Relaxed structures: Pnma MoO3(100) on C2/m Sb2AsS2(20-1)

6 cells of MoO3(100) on 2 of Sb2AsS2(20-1), with [001] along [010]; the film is strained by +3.4% and +1.1% in the plane and −2.8% along its normal. The learned potential PET-MAD placed the film on the substrate, for up to three pairs of terminations. DFT then relaxed up to 6 Å on each side of the interface, with the rest of the substrate held and the rest of the film rigid, and the same atoms of each slab alone.

The strained slab of Pnma MoO3(100) alone (36 Mo and 108 O atoms), relaxed in r2SCAN+rVV10:
144
Lattice="3.9435 0 0 0 22.8737 0 0 0 33.6" pbc="T T F"
O 1.688 2.883 7.23
O 1.688 6.695 7.23
O 1.687 10.507 7.231
O 1.687 14.319 7.231
O 1.688 18.13 7.23
O 1.688 21.943 7.23
Mo 1.486 2.882 8.884
Mo 1.486 6.694 8.884
Mo 1.485 10.507 8.885
Mo 1.485 14.319 8.885
Mo 1.486 18.131 8.884
Mo 1.486 21.943 8.884
O 3.698 2.882 9.071
O 3.697 6.694 9.072
O 3.697 10.507 9.073
O 3.697 14.319 9.073
O 3.697 18.131 9.072
O 3.698 21.943 9.071
O 1.765 0.976 9.36
O 1.765 4.788 9.361
O 1.765 8.6 9.361
O 1.765 12.413 9.361
O 1.765 16.225 9.361
O 1.765 20.037 9.361
O 1.842 2.882 11.158
O 1.842 6.694 11.158
O 1.842 10.506 11.158
O 1.842 14.319 11.158
O 1.842 18.132 11.158
O 1.842 21.944 11.158
O 3.849 0.976 11.441
O 3.849 4.787 11.44
O 3.85 8.6 11.44
O 3.85 12.413 11.44
O 3.85 16.226 11.44
O 3.85 20.038 11.44
Mo 2.123 0.976 11.632
Mo 2.123 4.788 11.632
Mo 2.124 8.6 11.632
Mo 2.124 12.413 11.632
Mo 2.124 16.226 11.632
Mo 2.123 20.038 11.632
O 1.92 0.975 13.292
O 1.92 4.787 13.292
O 1.92 8.6 13.292
O 1.92 12.412 13.292
O 1.92 16.224 13.292
O 1.92 20.037 13.292
O 3.893 2.882 13.83
O 3.893 6.694 13.83
O 3.893 10.507 13.83
O 3.893 14.319 13.83
O 3.893 18.131 13.83
O 3.893 21.944 13.83
Mo 0.153 2.881 15.492
Mo 0.153 6.693 15.492
Mo 0.153 10.505 15.492
Mo 0.153 14.318 15.492
Mo 0.153 18.13 15.492
Mo 0.153 21.942 15.492
O 1.88 2.82 15.689
O 1.88 6.633 15.689
O 1.88 10.445 15.689
O 1.88 14.257 15.689
O 1.88 18.069 15.689
O 1.88 21.882 15.689
O 3.817 0.944 15.968
O 3.817 4.756 15.968
O 3.817 8.569 15.968
O 3.817 12.381 15.968
O 3.817 16.193 15.968
O 3.817 20.006 15.968
O 3.766 2.864 17.765
O 3.766 6.676 17.765
O 3.766 10.489 17.765
O 3.766 14.301 17.765
O 3.766 18.113 17.765
O 3.766 21.926 17.765
O 1.756 0.983 18.055
O 1.756 4.795 18.055
O 1.756 8.608 18.055
O 1.756 12.42 18.055
O 1.756 16.232 18.055
O 1.756 20.044 18.055
Mo 3.483 0.946 18.242
Mo 3.483 4.758 18.242
Mo 3.483 8.571 18.242
Mo 3.483 12.383 18.242
Mo 3.483 16.195 18.242
Mo 3.483 20.008 18.242
O 3.679 0.944 19.907
O 3.679 4.757 19.907
O 3.679 8.569 19.907
O 3.679 12.381 19.907
O 3.679 16.193 19.907
O 3.679 20.006 19.907
O 1.707 2.855 20.444
O 1.707 6.668 20.444
O 1.707 10.48 20.444
O 1.707 14.292 20.444
O 1.707 18.104 20.444
O 1.707 21.917 20.444
Mo 1.512 2.854 22.107
Mo 1.512 6.667 22.107
Mo 1.512 10.479 22.107
Mo 1.512 14.291 22.107
Mo 1.512 18.104 22.107
Mo 1.512 21.916 22.107
O 3.728 2.855 22.307
O 3.728 6.668 22.307
O 3.728 10.48 22.307
O 3.728 14.292 22.307
O 3.728 18.105 22.307
O 3.728 21.917 22.307
O 1.786 0.949 22.581
O 1.786 4.762 22.581
O 1.786 8.574 22.581
O 1.786 12.386 22.581
O 1.786 16.198 22.581
O 1.786 20.011 22.581
O 1.843 2.856 24.384
O 1.843 6.668 24.384
O 1.843 10.481 24.384
O 1.843 14.293 24.384
O 1.843 18.105 24.384
O 1.843 21.917 24.384
O 3.854 0.95 24.684
O 3.854 4.763 24.684
O 3.854 8.575 24.684
O 3.854 12.387 24.684
O 3.854 16.199 24.684
O 3.854 20.012 24.684
Mo 2.121 0.955 24.87
Mo 2.121 4.767 24.87
Mo 2.121 8.58 24.87
Mo 2.121 12.392 24.87
Mo 2.121 16.204 24.87
Mo 2.121 20.016 24.87
O 1.915 0.948 26.523
O 1.915 4.761 26.523
O 1.915 8.573 26.523
O 1.915 12.385 26.523
O 1.915 16.198 26.523
O 1.915 20.01 26.523
